Relaxed structures: I-42d ZnGeP2(110) on I-42d CuInS2(110)

1 cell of ZnGeP2(110) on 1 of CuInS2(110), with [1-11] along [1-11]; the film is strained by +3.9% and +1.2% in the plane and −1.4% along its normal. The learned potential PET-MAD placed the film on the substrate, for up to three pairs of terminations. DFT then relaxed up to 6 Å on each side of the interface, with the rest of the substrate held and the rest of the film rigid, and the same atoms of each slab alone.

The interface (12 Cu, 12 Ge, 12 In, 24 P, 24 S and 12 Zn atoms), relaxed in r2SCAN+rVV10:
96
Lattice="6.7768 0 0 -2.3177 6.3681 0 0 0 57.6" pbc="T T F"
S 1.046 3.769 6.508
S 5.702 0.843 6.632
In 1.35 5.997 7.24
Cu -0.854 2.984 7.308
Cu 2.058 3.312 8.49
S 4.342 3.916 8.577
In 0.067 0.03 8.657
S 2.329 0.976 8.797
S 1.138 4.064 10.482
In 5.593 3.179 10.592
Cu 1.089 6.367 10.592
S 5.591 0.704 10.717
S 2.187 0.704 12.429
Cu 0 0 12.541
In 2.23 3.184 12.541
S 4.546 4.072 12.654
S 5.705 0.888 14.372
In 3.388 0 14.485
Cu -1.159 3.184 14.485
S 1.028 3.888 14.598
S 4.416 3.888 16.316
In 0 0 16.428
Cu 2.23 3.184 16.428
S 2.316 0.888 16.541
S 1.157 4.072 18.259
Cu 3.388 0 18.372
In -1.159 3.184 18.372
S 5.575 0.704 18.485
S 2.187 0.704 20.203
Cu 0 0 20.315
In 2.23 3.184 20.315
S 4.546 4.072 20.428
S 5.705 0.888 22.146
In 3.388 0 22.259
Cu -1.159 3.184 22.259
S 1.028 3.888 22.372
S 4.411 3.897 24.07
In 0.004 0.009 24.203
Cu 2.238 3.167 24.184
S 2.329 0.882 24.339
S 1.16 4.09 25.985
In -1.144 3.193 26.103
Cu 3.373 0.023 26.222
S 5.589 0.723 26.262
S 2.22 0.758 28.073
In 2.15 3.299 28.121
S 4.496 4.154 28.096
Cu 6.728 0.125 28.209
P 5.524 0.924 29.924
Ge 3.294 0.118 30.039
Zn 5.496 3.299 30.092
P 0.899 4.174 30.083
Ge 6.609 0.183 31.867
P 2.065 0.978 31.85
Zn 2.07 3.356 31.944
P 4.294 4.183 31.914
Zn 3.227 0.185 33.773
P 5.475 0.997 33.766
Ge 5.447 3.36 33.789
P 0.893 4.16 33.816
Zn 6.61 0.178 35.68
P 2.081 0.998 35.691
Ge 2.058 3.361 35.681
P 4.288 4.156 35.667
Ge 3.218 0.179 37.572
P 5.448 0.971 37.586
Zn 5.451 3.362 37.572
P 0.921 4.183 37.562
Ge 6.605 0.177 39.467
P 2.058 0.972 39.454
Zn 2.063 3.362 39.467
P 4.31 4.181 39.477
P 5.468 0.999 41.349
Zn 3.221 0.178 41.358
Ge 5.448 3.363 41.359
P 0.901 4.155 41.373
P 4.288 4.156 43.241
Zn 6.61 0.178 43.254
P 2.081 0.998 43.264
Ge 2.058 3.361 43.254
Ge 3.218 0.179 45.146
Zn 5.451 3.362 45.145
P 0.921 4.183 45.135
P 5.448 0.971 45.16
Ge 6.603 0.167 47.035
P 2.064 0.967 47.042
Zn 2.076 3.369 47.03
P 4.329 4.168 47.044
P 5.45 0.991 48.914
Zn 3.189 0.213 49.027
Ge 5.474 3.355 48.953
P 0.906 4.191 48.966
Zn 0.175 0.047 50.431
Ge 2.33 3.06 50.391
P 4.364 4.069 50.884
P 2.2 0.96 51.1

The strained slab of I-42d ZnGeP2(110) alone (12 Ge, 24 P and 12 Zn atoms), relaxed in r2SCAN+rVV10:
48
Lattice="6.7768 0 0 -2.3177 6.3681 0 0 0 34.56" pbc="T T F"
P 1.036 4.141 6.594
P 5.519 0.878 6.825
Zn -0.979 3.212 7.284
Ge 1.167 6.232 7.33
Ge 6.634 0.173 8.745
P 2.06 1.022 8.717
Zn 2.042 3.42 8.667
P 4.3 4.181 8.782
P 5.493 0.992 10.646
Zn 3.247 0.191 10.657
Ge 5.448 3.356 10.666
P 0.903 4.153 10.65
Zn 6.613 0.182 12.547
Ge 2.061 3.365 12.547
P 4.291 4.159 12.534
P 2.084 1.001 12.557
Ge 3.221 0.183 14.439
Zn 5.454 3.366 14.438
P 0.924 4.187 14.428
P 5.452 0.974 14.452
Ge 6.609 0.181 16.333
P 2.061 0.975 16.32
Zn 2.066 3.366 16.333
P 4.314 4.185 16.343
Zn 3.225 0.181 18.224
P 5.471 1.002 18.215
Ge 5.451 3.367 18.225
P 0.904 4.158 18.239
Zn 6.613 0.182 20.12
P 2.084 1.001 20.13
Ge 2.061 3.365 20.12
P 4.291 4.159 20.107
Ge 3.221 0.183 22.012
P 5.452 0.974 22.026
Zn 5.454 3.366 22.011
P 0.924 4.187 22.001
Ge 6.607 0.17 23.901
P 2.067 0.971 23.908
Zn 2.08 3.373 23.896
P 4.332 4.171 23.91
P 5.453 0.994 25.78
Ge 5.478 3.358 25.819
P 0.909 4.195 25.832
Zn 3.192 0.216 25.893
Zn 0.179 0.051 27.298
Ge 2.333 3.064 27.257
P 4.367 4.072 27.751
P 2.203 0.964 27.966
